Relaxed structures: Fm-3m Cs2ZrCl6(111) on P-3m1 CaCd2As2(0001)

1 cell of Cs2ZrCl6(111) on 3 of CaCd2As2(0001), with [10-1] along [1-100]; the film is strained by +4.4% and +4.4% in the plane and −2.2% along its normal. The learned potential PET-MAD placed the film on the substrate, for up to three pairs of terminations. DFT then relaxed up to 6 Å on each side of the interface, with the rest of the substrate held and the rest of the film rigid, and the same atoms of each slab alone.

The interface (24 As, 12 Ca, 24 Cd, 24 Cl, 8 Cs and 4 Zr atoms), relaxed in r2SCAN+rVV10:
96
Lattice="0 7.617 0 -6.5965 -3.8085 0 0 0 64" pbc="T T F"
Cd -4.399 -2.537 7.271
Cd -2.201 1.271 7.271
Cd -0.002 5.08 7.271
As -2.203 -1.268 7.841
As -4.402 2.54 7.841
As -0.004 2.54 7.841
Ca -6.595 -3.804 9.645
Ca -4.396 0.005 9.645
Ca -2.197 3.813 9.645
As -4.398 -2.539 11.326
As -2.2 1.27 11.326
As -0.001 5.078 11.326
Cd -2.199 -1.269 12.238
Cd -4.398 2.539 12.238
Cd 0 2.539 12.238
Cd -4.398 -2.539 14.145
Cd -2.199 1.27 14.145
Cd 0 5.078 14.145
As -2.199 -1.269 15.082
As -4.398 2.539 15.082
As 0 2.539 15.082
Ca -4.398 0 16.769
Ca 0 0 16.769
Ca -2.199 3.809 16.769
As -4.398 -2.539 18.455
As -2.199 1.27 18.455
As 0 5.078 18.455
Cd -2.199 -1.269 19.393
Cd -4.398 2.539 19.393
Cd 0 2.539 19.393
Cd -4.398 -2.539 21.299
Cd -2.199 1.27 21.299
Cd 0 5.078 21.299
As -2.199 -1.269 22.237
As -4.398 2.539 22.237
As 0 2.539 22.237
Ca -4.398 0 23.924
Ca 0 0 23.924
Ca -2.199 3.809 23.924
As -4.398 -2.539 25.61
As -2.199 1.27 25.61
As 0 5.078 25.61
Cd -2.199 -1.269 26.548
Cd -4.398 2.539 26.548
Cd 0 2.539 26.548
Cd -4.398 -2.539 28.454
Cd -2.199 1.27 28.454
Cd 0 5.078 28.454
As -6.595 -1.268 29.376
As -4.398 2.539 29.377
As -2.197 6.347 29.377
Ca -4.4 0.009 31.055
Ca -2.186 3.808 31.055
Ca -0.005 7.611 31.055
As -4.396 -2.537 32.713
As -2.195 1.27 32.785
As -6.595 1.27 32.996
Cd -6.581 -1.327 33.488
Cd -2.253 -1.251 33.488
Cd -4.349 2.58 33.477
Cl -6.421 -2.38 36.385
Cl -3.211 -0.803 36.377
Cl -3.449 3.249 36.376
Cs -6.554 1.293 36.691
Zr -4.357 5.098 37.749
Cl -5.251 -0.723 39.223
Cs -2.154 1.294 39.192
Cl -5.456 3.425 39.225
Cl -2.351 4.982 39.219
Cl -1.142 -0.477 42.202
Cl -4.184 1.308 42.203
Cl -1.117 3.054 42.202
Cs -4.346 5.105 42.212
Zr -2.146 1.295 43.617
Cl -3.176 -0.461 45.032
Cs -6.543 1.297 45.022
Cl -0.108 1.28 45.031
Cl -3.154 3.067 45.032
Cl -5.54 -0.477 48.026
Cs -2.147 1.297 48.036
Cl -5.514 3.054 48.026
Cl -1.985 5.117 48.027
Zr -6.543 1.296 49.441
Cs -4.345 5.105 50.846
Cl -4.506 1.281 50.855
Cl -0.978 3.348 50.857
Cl -0.955 6.876 50.856
Cl -6.36 -2.502 53.889
Cl -3.328 -0.772 53.89
Cs -6.553 1.295 53.887
Cl -3.347 3.357 53.892
Zr -4.347 5.106 55.351
Cs -2.153 1.295 56.533
Cl -5.364 -0.731 56.725
Cl -5.375 3.34 56.731
Cl -2.297 5.097 56.726

The strained slab of Fm-3m Cs2ZrCl6(111) alone (24 Cl, 8 Cs and 4 Zr atoms), relaxed in r2SCAN+rVV10:
36
Lattice="0 7.617 0 -6.5965 -3.8085 0 0 0 33.6" pbc="T T F"
Cl -6.371 -2.502 6.603
Cl -3.301 -0.722 6.605
Cl -3.296 3.345 6.596
Cs -6.512 1.311 6.801
Zr -4.321 5.114 7.977
Cl -5.327 -0.763 9.447
Cs -2.118 1.299 9.436
Cl -5.327 3.365 9.437
Cl -2.307 5.108 9.44
Cl -1.115 -0.471 12.475
Cl -4.157 1.314 12.476
Cl -1.09 3.06 12.475
Cs -4.319 5.111 12.484
Zr -2.119 1.301 13.889
Cl -3.149 -0.455 15.305
Cs -6.516 1.303 15.295
Cl -0.081 1.286 15.304
Cl -3.127 3.073 15.305
Cl -5.513 -0.471 18.299
Cs -2.12 1.303 18.308
Cl -5.487 3.06 18.299
Cl -1.958 5.123 18.3
Zr -6.516 1.301 19.713
Cl -4.479 1.286 21.128
Cl -0.951 3.354 21.13
Cs -4.318 5.111 21.119
Cl -0.928 6.882 21.129
Cl -6.333 -2.496 24.162
Cl -3.301 -0.766 24.163
Cs -6.526 1.301 24.16
Cl -3.32 3.363 24.165
Zr -4.32 5.112 25.624
Cs -2.126 1.301 26.805
Cl -5.337 -0.725 26.998
Cl -5.348 3.346 27.004
Cl -2.27 5.103 26.999
